Relaxed surfaces of ThNi2Al (Pmma)

Miller indices refer to the conventional cell with roughly a = 5.0 Å, b = 4.0 Å, c = 6.8 Å. A slab's termination, or an adsorbate's site, needn't be the most stable one. Unless it was free, the lattice is the bulk crystal's, which may come from another functional.

A (001) slab (4 Al, 8 Ni and 4 Th atoms), relaxed in r2SCAN:
16
Lattice="4.0494 0 0 0 5.167 0 0 0 26.6853" pbc="T T F"
Al 2.025 3.875 7.862
Th 0 1.292 8.124
Ni 0 3.875 9.194
Ni 2.025 0.028 9.97
Ni 2.025 2.556 9.97
Ni 0 1.292 10.876
Th 0 3.875 11.886
Al 2.025 1.292 12.189
Al 2.025 3.875 14.496
Th 0 1.292 14.8
Ni 0 3.875 15.809
Ni 2.025 2.611 16.715
Ni 2.025 5.139 16.715
Ni 0 1.292 17.491
Th 0 3.875 18.561
Al 2.025 1.292 18.824
